Relaxed point defects in Ag2ZnSnS4 (I-42m)

Each is one defect in a periodic cell, named by the atoms that it adds and removes. Nearby atoms may have rearranged, and its site needn't be the most stable one. Unless it was free, the lattice is the bulk crystal's, which may come from another functional.

Sn in place of one Ag atom (Ag11S24Sn7Zn6, charge +3), relaxed in r2SCAN:
48
Lattice="-2.741 8.2229 6.101 -2.741 -8.2229 6.101 8.2229 2.741 6.101" pbc="T T T"
Sn -0.01 2.741 3.044
S -1.398 1.372 4.546
S 4.12 1.401 4.642
S 1.363 4.115 4.568
S -1.44 -4.13 4.73
S 1.403 -1.508 4.659
Sn 0.077 -5.372 6.116
Zn -2.623 -2.662 6.067
Sn 0.127 -0.066 6.078
Zn 2.801 2.621 6.08
Zn 8.086 2.7 6.133
Sn -0.127 5.547 6.133
S 4.071 -1.396 7.499
S -1.372 -1.321 7.488
S 1.369 1.444 7.469
S 6.859 1.35 7.537
S -1.381 4.003 7.47
S 3.981 4.08 7.472
S 1.405 6.832 7.462
S 1.458 -4.064 7.57
S -1.374 -6.874 7.654
Ag 0.104 -2.621 9.125
Ag 2.741 0.041 9.108
Ag -2.728 0.052 9.14
Ag 5.317 2.651 9.081
Ag -2.769 5.365 9.124
Ag -0.038 2.684 9.216
Ag 2.686 5.469 9.176
Ag 0.105 8.07 9.213
S 4.111 6.844 10.746
S 4.201 -4.086 10.824
S 1.375 -1.291 10.831
S -4.155 -1.207 10.833
S 4.141 1.29 10.83
S 1.325 4.107 10.792
S -1.39 1.321 10.878
Sn 2.671 -2.818 12.164
Zn 0.01 0.019 12.238
Sn 2.741 2.739 12.189
Zn 0.052 5.453 12.215
Zn 5.381 5.58 12.188
Sn 2.721 8.208 12.192
S 4.194 4.129 13.542
S 1.375 1.328 13.606
S 4.122 -1.34 13.734
Ag 2.783 5.469 15.166
Ag 0.118 2.749 15.27
Ag 2.705 0.151 15.35

Sn in place of one Ag atom (Ag11S24Sn7Zn6, charge +1), loosely relaxed in r2SCAN:
48
Lattice="-2.741 8.2229 6.101 -2.741 -8.2229 6.101 8.2229 2.741 6.101" pbc="T T T"
Sn 0.037 2.72 3.044
Ag -0.001 -2.695 3.056
Ag 2.706 0.076 3.089
S -1.404 -4.08 4.648
S 1.396 -1.374 4.717
S 4.076 1.444 4.721
S -1.47 1.357 4.868
S 1.467 4.153 4.877
Zn 2.755 -2.724 6.108
Sn 5.467 0.009 6.101
Sn 0.026 -0.048 6.203
Zn 2.794 2.711 6.214
Sn -0.031 5.548 6.202
S -1.316 -6.978 7.314
S 1.403 -4.106 7.462
S -1.419 -1.471 7.524
S 4.073 -1.382 7.502
S 6.898 1.415 7.472
S 4.13 4.101 7.549
S 1.422 1.383 7.558
S -1.403 4.088 7.552
S 1.403 6.942 7.558
Ag -0.033 -2.859 9.128
Ag 5.453 -2.724 9.135
Ag 5.581 2.774 9.15
Ag 2.735 5.492 9.147
Ag -2.745 -0.031 9.153
Ag 2.776 -0.028 9.203
Ag 0.053 2.781 9.161
S 4.112 -4.152 10.737
S 1.278 -1.36 10.745
S -1.292 1.313 10.726
S -4.143 -1.404 10.761
S 4.152 1.391 10.761
S 1.35 4.17 10.816
S 4.132 6.815 10.828
Sn 2.678 -2.775 12.107
Zn 5.505 0.045 12.108
Sn -2.677 2.753 12.076
Zn -0.006 -0.005 12.191
Sn 2.742 2.749 12.197
Zn 5.4 5.527 12.312
S 4.07 -1.287 13.456
S 1.354 1.312 13.573
S 4.116 4.115 13.655
Ag 2.714 -0.064 15.24
Ag 0 2.693 15.197
Zn 2.688 2.689 18.185

Sn in place of one Ag atom (Ag11S24Sn7Zn6, charge +2, atomic moments summing to 0.7 μB), loosely relaxed in r2SCAN:
48
Lattice="-2.741 8.2229 6.101 -2.741 -8.2229 6.101 8.2229 2.741 6.101" pbc="T T T"
Sn 0.011 2.728 3.045
Ag 2.775 -0.014 3.104
S -1.427 -4.11 4.687
S 1.398 -1.431 4.682
S -1.432 1.361 4.712
S 4.104 1.431 4.689
S 1.417 4.122 4.728
Zn -2.688 -2.707 6.054
Sn 0.064 -0.058 6.139
Sn 5.468 0 6.103
Zn 2.788 2.667 6.149
Zn 8.14 2.71 6.059
Sn -0.066 5.543 6.159
S -1.346 -6.923 7.477
S 1.426 -4.086 7.504
S -1.4 -1.41 7.506
S 4.071 -1.39 7.5
S 1.393 1.405 7.514
S 6.886 1.397 7.504
S -1.388 4.058 7.516
S 4.048 4.093 7.514
S 1.401 6.895 7.508
Ag 0.035 -2.754 9.126
Ag -2.729 0.004 9.142
Ag 5.445 2.717 9.118
Ag -2.762 5.453 9.147
Ag 2.759 -0.002 9.16
Ag 0.021 2.745 9.181
Ag 2.707 5.499 9.162
S 4.147 -4.12 10.78
S -4.149 -1.307 10.793
S 1.323 -1.328 10.787
S -1.334 1.323 10.79
S 4.148 1.332 10.802
S 1.341 4.145 10.806
S 4.128 6.823 10.801
Sn 2.673 -2.791 12.14
Sn -2.676 2.793 12.141
Zn 0.002 0.013 12.212
Sn 2.744 2.746 12.194
Zn 0.026 5.485 12.206
Zn 5.421 5.545 12.248
S 4.092 -1.321 13.594
S 1.368 1.319 13.59
S 4.164 4.128 13.597
Ag 0.054 2.719 15.218
Ag 2.736 5.474 15.2
Ag 2.708 0.026 15.296

Sn in place of one Zn atom (Ag12S24Sn7Zn5, charge +2), loosely relaxed in r2SCAN:
48
Lattice="-2.741 8.2229 6.101 -2.741 -8.2229 6.101 8.2229 2.741 6.101" pbc="T T T"
Ag -0.017 2.759 3.106
S -1.444 -4.088 4.698
S 1.395 -1.392 4.72
S -1.398 1.406 4.713
S 4.097 1.44 4.695
S 1.427 4.092 4.689
Zn 2.74 -2.739 6.103
Sn -0.002 0.011 6.12
Zn 2.726 2.737 6.113
Sn 0.062 5.415 6.164
S -1.348 -6.863 7.547
S 1.399 -4.068 7.513
S -1.394 -1.412 7.501
S 4.057 -1.388 7.516
S 1.391 1.425 7.504
S 6.854 1.36 7.545
S -1.426 4.085 7.509
S 4.098 4.054 7.509
S 1.413 6.893 7.503
Ag 0.006 -2.714 9.149
Ag -2.717 0.035 9.083
Ag 2.71 0.035 9.141
Ag 2.752 5.459 9.148
Ag -0.013 2.74 9.161
Ag 5.451 2.779 9.216
Ag -2.69 5.433 9.22
Ag 0.07 8.154 9.215
S -4.112 -1.39 10.743
S 4.094 -4.095 10.75
S 1.333 -1.323 10.788
S -1.368 1.32 10.783
S 4.129 1.325 10.792
S 1.319 4.158 10.79
S 4.156 6.824 10.79
Sn -2.681 2.811 12.135
Sn 2.676 8.153 12.138
Zn -0.006 0.018 12.189
Zn 5.475 0.041 12.204
Sn 2.734 2.753 12.162
Zn 5.48 5.471 12.202
Sn 2.668 -2.666 12.266
S 4.191 -1.363 13.606
S 1.353 1.336 13.568
S 4.133 4.141 13.578
Ag 2.684 -0.071 15.177
Ag -0.01 2.684 15.184
Ag 2.784 5.516 15.191
Sn 2.74 2.743 18.292
